Relaxed structures from a DFT study of these cases:
- Al on Si's site in CoSi2 (Fm-3m)
- interstitial Al in CoSi2 (Fm-3m)
- Al on Co's site in CoSi2 (Fm-3m)

They can include metastable forms and reference structures, such as a clean host or a free molecule. Learned potentials proposed many of the starting structures, and made any amorphous part.

A periodic cell (AlCo64Si128), relaxed in r2SCAN:
193
Lattice="0 10.632 10.632 10.632 0 10.632 10.632 10.632 0" pbc="T T T"
Co 7.974 7.974 0.002
Co 2.658 2.658 0.071
Si 1.231 1.231 1.231
Si 4.085 4.085 1.231
Si 6.653 6.653 1.331
Si 9.294 9.294 1.331
Co 2.658 0.071 2.658
Co 0.071 2.658 2.658
Al 2.658 2.658 2.658
Co 5.245 2.658 2.658
Co 2.658 5.245 2.658
Co 7.969 5.31 2.658
Co 5.31 7.969 2.658
Co 10.638 7.979 2.658
Co 7.979 10.638 2.658
Si 6.651 3.986 3.986
Si 9.304 6.644 3.983
Si 3.986 6.651 3.986
Si 6.653 6.653 3.985
Si 6.644 9.304 3.983
Si 9.294 9.294 3.985
Si 11.962 9.297 3.986
Si 9.297 11.962 3.986
Si 4.085 1.231 4.085
Si 1.231 4.085 4.085
Si 4.085 4.085 4.085
Si 11.863 11.863 4.085
Co 2.658 2.658 5.245
Co 7.969 2.658 5.31
Co 10.631 5.317 5.317
Co 2.658 7.969 5.31
Co 7.974 7.974 5.314
Co 13.29 7.979 5.31
Co 5.317 10.631 5.317
Co 7.979 13.29 5.31
Co 5.351 5.351 5.351
Co 10.597 10.597 5.351
Si 9.304 3.983 6.644
Si 9.305 6.643 6.643
Si 11.965 6.644 6.644
Si 3.983 9.304 6.644
Si 6.643 9.305 6.643
Si 6.644 11.965 6.644
Si 6.653 1.331 6.653
Si 3.986 3.986 6.651
Si 6.653 3.985 6.653
Si 1.331 6.653 6.653
Si 3.985 6.653 6.653
Si 6.663 6.663 6.663
Si 9.285 9.285 6.663
Si 11.963 9.294 6.653
Si 14.617 9.294 6.653
Si 9.294 11.963 6.653
Si 11.962 11.962 6.651
Si 14.618 11.962 6.651
Si 9.294 14.617 6.653
Si 11.962 14.618 6.651
Co 7.974 0.002 7.974
Co 5.31 2.658 7.969
Co 10.638 2.658 7.979
Co 2.658 5.31 7.969
Co 7.974 5.314 7.974
Co 13.29 5.31 7.979
Co 0.002 7.974 7.974
Co 5.314 7.974 7.974
Co 10.634 7.974 7.974
Co 15.946 7.974 7.974
Co 2.658 10.638 7.979
Co 7.974 10.634 7.974
Co 13.29 10.638 7.969
Co 5.31 13.29 7.979
Co 10.638 13.29 7.969
Co 7.974 15.946 7.974
Si 9.294 1.331 9.294
Si 6.644 3.983 9.304
Si 9.294 3.985 9.294
Si 11.962 3.986 9.297
Si 3.983 6.644 9.304
Si 6.643 6.643 9.305
Si 9.285 6.663 9.285
Si 11.963 6.653 9.294
Si 14.617 6.653 9.294
Si 1.331 9.294 9.294
Si 3.985 9.294 9.294
Si 6.663 9.285 9.285
Si 9.305 9.305 9.305
Si 11.965 9.304 9.304
Si 14.615 9.304 9.304
Si 17.275 9.305 9.305
Si 3.986 11.962 9.297
Si 6.653 11.963 9.294
Si 9.304 11.965 9.304
Si 11.961 11.961 9.309
Si 14.619 11.961 9.309
Si 17.276 11.965 9.304
Si 6.653 14.617 9.294
Si 9.304 14.615 9.304
Si 11.961 14.619 9.309
Si 14.619 14.619 9.309
Si 9.305 17.275 9.305
Si 11.965 17.276 9.304
Co 7.979 2.658 10.638
Co 5.317 5.317 10.631
Co 10.597 5.351 10.597
Co 2.658 7.979 10.638
Co 7.974 7.974 10.634
Co 13.29 7.969 10.638
Co 5.351 10.597 10.597
Co 10.631 10.631 10.631
Co 15.948 10.631 10.631
Co 7.969 13.29 10.638
Co 13.29 13.29 10.635
Co 10.631 15.948 10.631
Si 11.863 4.085 11.863
Si 4.085 11.863 11.863
Si 9.297 3.986 11.962
Si 6.644 6.644 11.965
Si 9.294 6.653 11.963
Si 11.962 6.651 11.962
Si 14.618 6.651 11.962
Si 3.986 9.297 11.962
Si 6.653 9.294 11.963
Si 9.304 9.304 11.965
Si 11.961 9.309 11.961
Si 14.619 9.309 11.961
Si 17.276 9.304 11.965
Si 6.651 11.962 11.962
Si 9.309 11.961 11.961
Si 11.96 11.96 11.96
Si 14.62 11.96 11.96
Si 17.271 11.961 11.961
Si 19.929 11.962 11.962
Si 6.651 14.618 11.962
Si 9.309 14.619 11.961
Si 11.96 14.62 11.96
Si 14.62 14.62 11.96
Si 17.271 14.619 11.961
Si 9.304 17.276 11.965
Si 11.961 17.271 11.961
Si 14.619 17.271 11.961
Si 11.962 19.929 11.962
Co 7.979 5.31 13.29
Co 5.31 7.979 13.29
Co 10.638 7.969 13.29
Co 7.969 10.638 13.29
Co 13.29 10.635 13.29
Co 10.635 13.29 13.29
Co 15.945 13.29 13.29
Co 13.29 15.945 13.29
Si 9.294 6.653 14.617
Si 11.962 6.651 14.618
Si 6.653 9.294 14.617
Si 9.304 9.304 14.615
Si 11.961 9.309 14.619
Si 14.619 9.309 14.619
Si 6.651 11.962 14.618
Si 9.309 11.961 14.619
Si 11.96 11.96 14.62
Si 14.62 11.96 14.62
Si 17.271 11.961 14.619
Si 9.309 14.619 14.619
Si 11.96 14.62 14.62
Si 14.62 14.62 14.62
Si 17.271 14.619 14.619
Si 19.929 14.618 14.618
Si 11.961 17.271 14.619
Si 14.619 17.271 14.619
Si 17.276 17.276 14.615
Si 14.618 19.929 14.618
Co 7.974 7.974 15.946
Co 10.631 10.631 15.948
Co 13.29 13.29 15.945
Co 15.948 15.948 15.948
Co 21.229 15.983 15.983
Co 15.983 21.229 15.983
Si 9.305 9.305 17.275
Si 11.965 9.304 17.276
Si 9.304 11.965 17.276
Si 11.961 11.961 17.271
Si 14.619 11.961 17.271
Si 11.961 14.619 17.271
Si 14.619 14.619 17.271
Si 17.276 14.615 17.276
Si 14.615 17.276 17.276
Si 17.275 17.275 17.275
Si 19.917 17.295 17.295
Si 17.295 19.917 17.295
Si 11.962 11.962 19.929
Si 14.618 14.618 19.929
Si 17.295 17.295 19.917
Si 19.917 19.917 19.917
Co 15.983 15.983 21.229
Co 21.229 21.229 21.229

A periodic cell (AlCo63Si128), relaxed in r2SCAN:
192
Lattice="0 10.632 10.632 10.632 0 10.632 10.632 10.632 0" pbc="T T T"
Al 0 0 0
Co 2.664 2.664 0
Co 5.316 5.316 0
Co 7.968 7.968 0
Si 3.994 3.994 1.332
Si 6.638 6.638 1.332
Si 1.433 1.433 1.433
Si 9.199 9.199 1.433
Co 2.664 0 2.664
Co 0 2.664 2.664
Co 5.319 2.66 2.66
Co 2.66 5.319 2.66
Co 7.972 5.313 2.66
Co 5.313 7.972 2.66
Co 10.632 7.968 2.664
Co 7.968 10.632 2.664
Si 3.994 1.332 3.994
Si 1.332 3.994 3.994
Si 3.989 3.989 3.989
Si 6.644 3.988 3.988
Si 3.988 6.644 3.988
Si 6.643 6.643 3.989
Si 9.3 6.638 3.994
Si 6.638 9.3 3.994
Si 9.301 9.301 4.016
Si 11.963 9.301 4.016
Si 9.301 11.963 4.016
Si 11.963 11.963 4.016
Co 5.316 0 5.316
Co 2.66 2.66 5.319
Co 7.972 2.66 5.313
Co 0 5.316 5.316
Co 5.316 5.316 5.316
Co 10.632 5.316 5.316
Co 2.66 7.972 5.313
Co 7.972 7.972 5.319
Co 13.292 7.972 5.319
Co 5.316 10.632 5.316
Co 10.632 10.632 5.322
Co 7.972 13.292 5.319
Si 6.638 1.332 6.638
Si 3.988 3.988 6.644
Si 6.643 3.989 6.643
Si 9.3 3.994 6.638
Si 1.332 6.638 6.638
Si 3.989 6.643 6.643
Si 6.644 6.644 6.644
Si 9.304 6.646 6.646
Si 11.96 6.646 6.646
Si 3.994 9.3 6.638
Si 6.646 9.304 6.646
Si 14.617 9.304 6.646
Si 6.646 11.96 6.646
Si 14.617 11.96 6.646
Si 9.304 14.617 6.646
Si 11.96 14.617 6.646
Si 9.301 9.301 6.651
Si 11.963 9.301 6.651
Si 9.301 11.963 6.651
Si 11.963 11.963 6.651
Co 7.968 0 7.968
Co 5.313 2.66 7.972
Co 10.632 2.664 7.968
Co 2.66 5.313 7.972
Co 7.972 5.319 7.972
Co 13.292 5.319 7.972
Co 0 7.968 7.968
Co 5.319 7.972 7.972
Co 10.632 7.975 7.975
Co 15.945 7.972 7.972
Co 2.664 10.632 7.968
Co 7.975 10.632 7.975
Co 13.289 10.632 7.975
Co 5.319 13.292 7.972
Co 10.632 13.289 7.975
Co 7.972 15.945 7.972
Si 9.199 1.433 9.199
Si 1.433 9.199 9.199
Si 6.638 3.994 9.3
Si 9.301 4.016 9.301
Si 11.963 4.016 9.301
Si 3.994 6.638 9.3
Si 6.646 6.646 9.304
Si 14.617 6.646 9.304
Si 9.301 6.651 9.301
Si 11.963 6.651 9.301
Si 4.016 9.301 9.301
Si 6.651 9.301 9.301
Si 9.304 9.304 9.304
Si 11.96 9.304 9.304
Si 14.613 9.301 9.301
Si 17.248 9.301 9.301
Si 4.016 11.963 9.301
Si 6.651 11.963 9.301
Si 9.304 11.96 9.304
Si 11.96 11.96 9.304
Si 14.613 11.963 9.301
Si 17.248 11.963 9.301
Si 6.646 14.617 9.304
Si 9.301 14.613 9.301
Si 11.963 14.613 9.301
Si 14.617 14.617 9.304
Si 9.301 17.248 9.301
Si 11.963 17.248 9.301
Co 7.968 2.664 10.632
Co 5.316 5.316 10.632
Co 10.632 5.322 10.632
Co 2.664 7.968 10.632
Co 7.975 7.975 10.632
Co 13.289 7.975 10.632
Co 5.322 10.632 10.632
Co 10.632 10.632 10.632
Co 15.942 10.632 10.632
Co 7.975 13.289 10.632
Co 13.289 13.289 10.632
Co 10.632 15.942 10.632
Si 9.301 4.016 11.963
Si 11.963 4.016 11.963
Si 6.646 6.646 11.96
Si 14.617 6.646 11.96
Si 9.301 6.651 11.963
Si 11.963 6.651 11.963
Si 4.016 9.301 11.963
Si 6.651 9.301 11.963
Si 9.304 9.304 11.96
Si 11.96 9.304 11.96
Si 14.613 9.301 11.963
Si 17.248 9.301 11.963
Si 4.016 11.963 11.963
Si 6.651 11.963 11.963
Si 9.304 11.96 11.96
Si 11.96 11.96 11.96
Si 14.613 11.963 11.963
Si 17.248 11.963 11.963
Si 6.646 14.617 11.96
Si 9.301 14.613 11.963
Si 11.963 14.613 11.963
Si 14.617 14.617 11.96
Si 17.27 14.626 11.964
Si 9.301 17.248 11.963
Si 11.963 17.248 11.963
Si 14.626 17.27 11.964
Si 19.831 12.065 12.065
Si 12.065 19.831 12.065
Co 7.972 5.319 13.292
Co 5.319 7.972 13.292
Co 10.632 7.975 13.289
Co 7.975 10.632 13.289
Co 13.289 10.632 13.289
Co 10.632 13.289 13.289
Co 15.945 13.292 13.292
Co 13.292 15.945 13.292
Si 9.304 6.646 14.617
Si 11.96 6.646 14.617
Si 6.646 9.304 14.617
Si 9.301 9.301 14.613
Si 11.963 9.301 14.613
Si 14.617 9.304 14.617
Si 6.646 11.96 14.617
Si 9.301 11.963 14.613
Si 11.963 11.963 14.613
Si 14.617 11.96 14.617
Si 17.27 11.964 14.626
Si 9.304 14.617 14.617
Si 11.96 14.617 14.617
Si 14.62 14.62 14.62
Si 17.275 14.621 14.621
Si 19.932 14.626 14.626
Si 11.964 17.27 14.626
Si 14.621 17.275 14.621
Si 17.276 17.276 14.62
Si 14.626 19.932 14.626
Co 7.972 7.972 15.945
Co 10.632 10.632 15.942
Co 13.292 13.292 15.945
Co 15.948 15.948 15.948
Si 9.301 9.301 17.248
Si 11.963 9.301 17.248
Si 9.301 11.963 17.248
Si 11.963 11.963 17.248
Si 14.626 11.964 17.27
Si 11.964 14.626 17.27
Si 14.621 14.621 17.275
Si 17.276 14.62 17.276
Si 14.62 17.276 17.276
Si 17.275 17.275 17.275
Si 19.932 17.27 17.27
Si 17.27 19.932 17.27
Si 12.065 12.065 19.831
Si 19.831 19.831 19.831
Si 14.626 14.626 19.932
Si 17.27 17.27 19.932

A periodic cell (AlCo64Si127), relaxed in r2SCAN:
192
Lattice="0 10.632 10.632 10.632 0 10.632 10.632 10.632 0" pbc="T T T"
Co 5.321 5.321 -0.001
Co 7.969 7.969 -0.001
Al 1.329 1.329 1.329
Si 3.992 3.992 1.331
Si 6.645 6.645 1.333
Si 9.298 9.298 1.331
Co 5.319 2.661 2.661
Co 2.661 5.319 2.661
Co 7.974 5.315 2.659
Co 5.315 7.974 2.659
Co 10.629 7.971 2.661
Co 7.971 10.629 2.661
Si 3.992 1.331 3.992
Si 1.331 3.992 3.992
Si 3.988 3.988 3.988
Si 6.646 3.988 3.988
Si 3.988 6.646 3.988
Si 6.645 6.645 3.987
Si 9.302 6.644 3.988
Si 6.644 9.302 3.988
Si 9.302 9.302 3.988
Si 11.959 9.298 3.992
Si 9.298 11.959 3.992
Si 11.961 11.961 3.988
Co 5.321 -0.001 5.321
Co 2.661 2.661 5.319
Co 7.974 2.659 5.315
Co -0.001 5.321 5.321
Co 5.317 5.317 5.317
Co 10.631 5.315 5.315
Co 2.659 7.974 5.315
Co 7.973 7.973 5.317
Co 13.291 7.969 5.321
Co 5.315 10.631 5.315
Co 10.629 10.629 5.319
Co 7.969 13.291 5.321
Si 6.645 1.333 6.645
Si 3.988 3.988 6.646
Si 6.645 3.987 6.645
Si 9.302 3.988 6.644
Si 1.333 6.645 6.645
Si 3.987 6.645 6.645
Si 6.645 6.645 6.645
Si 9.303 6.645 6.645
Si 11.957 6.645 6.645
Si 3.988 9.302 6.644
Si 6.645 9.303 6.645
Si 9.302 9.302 6.646
Si 11.961 9.302 6.646
Si 14.619 9.303 6.647
Si 6.645 11.957 6.645
Si 9.302 11.961 6.646
Si 11.961 11.961 6.642
Si 14.62 11.961 6.646
Si 9.303 14.619 6.647
Si 11.961 14.62 6.646
Co 7.969 -0.001 7.969
Co 5.315 2.659 7.974
Co 10.629 2.661 7.971
Co 2.659 5.315 7.974
Co 7.973 5.317 7.973
Co 13.291 5.321 7.969
Co -0.001 7.969 7.969
Co 5.317 7.973 7.973
Co 10.631 7.974 7.974
Co 15.948 7.974 7.974
Co 2.661 10.629 7.971
Co 7.974 10.631 7.974
Co 13.289 10.632 7.973
Co 5.321 13.291 7.969
Co 10.632 13.289 7.973
Co 7.974 15.948 7.974
Si 9.298 1.331 9.298
Si 6.644 3.988 9.302
Si 9.302 3.988 9.302
Si 11.959 3.992 9.298
Si 3.988 6.644 9.302
Si 6.645 6.645 9.303
Si 9.302 6.646 9.302
Si 11.961 6.646 9.302
Si 14.619 6.647 9.303
Si 1.331 9.298 9.298
Si 3.988 9.302 9.302
Si 6.646 9.302 9.302
Si 9.303 9.303 9.303
Si 11.961 9.303 9.303
Si 14.618 9.304 9.304
Si 17.274 9.303 9.303
Si 3.992 11.959 9.298
Si 6.646 11.961 9.302
Si 9.303 11.961 9.303
Si 11.961 11.961 9.303
Si 14.619 11.961 9.303
Si 17.276 11.961 9.302
Si 6.647 14.619 9.303
Si 9.304 14.618 9.304
Si 11.961 14.619 9.303
Si 14.619 14.619 9.303
Si 9.303 17.274 9.303
Si 11.961 17.276 9.302
Co 7.971 2.661 10.629
Co 5.315 5.315 10.631
Co 10.629 5.319 10.629
Co 2.661 7.971 10.629
Co 7.974 7.974 10.631
Co 13.289 7.973 10.632
Co 5.319 10.629 10.629
Co 10.632 10.632 10.632
Co 15.948 10.632 10.632
Co 7.973 13.289 10.632
Co 13.29 13.29 10.632
Co 10.632 15.948 10.632
Si 9.298 3.992 11.959
Si 11.961 3.988 11.961
Si 6.645 6.645 11.957
Si 9.302 6.646 11.961
Si 11.961 6.642 11.961
Si 14.62 6.646 11.961
Si 3.992 9.298 11.959
Si 6.646 9.302 11.961
Si 9.303 9.303 11.961
Si 11.961 9.303 11.961
Si 14.619 9.303 11.961
Si 17.276 9.302 11.961
Si 3.988 11.961 11.961
Si 6.642 11.961 11.961
Si 9.303 11.961 11.961
Si 11.961 11.961 11.961
Si 14.619 11.961 11.961
Si 17.279 11.961 11.961
Si 19.934 11.961 11.961
Si 6.646 14.62 11.961
Si 9.303 14.619 11.961
Si 11.961 14.619 11.961
Si 14.619 14.619 11.961
Si 17.276 14.62 11.961
Si 9.302 17.276 11.961
Si 11.961 17.279 11.961
Si 14.62 17.276 11.961
Si 11.961 19.934 11.961
Co 7.969 5.321 13.291
Co 5.321 7.969 13.291
Co 10.632 7.973 13.289
Co 7.973 10.632 13.289
Co 13.29 10.632 13.29
Co 10.632 13.29 13.29
Co 15.948 13.289 13.289
Co 21.226 13.328 13.328
Co 13.289 15.948 13.289
Co 13.328 21.226 13.328
Si 9.303 6.647 14.619
Si 11.961 6.646 14.62
Si 6.647 9.303 14.619
Si 9.304 9.304 14.618
Si 11.961 9.303 14.619
Si 14.619 9.303 14.619
Si 6.646 11.961 14.62
Si 9.303 11.961 14.619
Si 11.961 11.961 14.619
Si 14.619 11.961 14.619
Si 17.276 11.961 14.62
Si 9.303 14.619 14.619
Si 11.961 14.619 14.619
Si 14.618 14.618 14.618
Si 17.274 14.619 14.619
Si 19.917 14.637 14.637
Si 11.961 17.276 14.62
Si 14.619 17.274 14.619
Si 17.277 17.277 14.622
Si 14.637 19.917 14.637
Co 7.974 7.974 15.948
Co 10.632 10.632 15.948
Co 13.289 13.289 15.948
Co 15.948 15.948 15.948
Si 9.303 9.303 17.274
Si 11.961 9.302 17.276
Si 9.302 11.961 17.276
Si 11.961 11.961 17.279
Si 14.62 11.961 17.276
Si 11.961 14.62 17.276
Si 14.619 14.619 17.274
Si 17.277 14.622 17.277
Si 14.622 17.277 17.277
Si 17.277 17.277 17.277
Si 19.932 17.277 17.277
Si 17.277 19.932 17.277
Si 11.961 11.961 19.934
Si 14.637 14.637 19.917
Si 17.277 17.277 19.932
Si 19.917 19.917 19.917
Co 13.328 13.328 21.226
Co 21.226 21.226 21.226
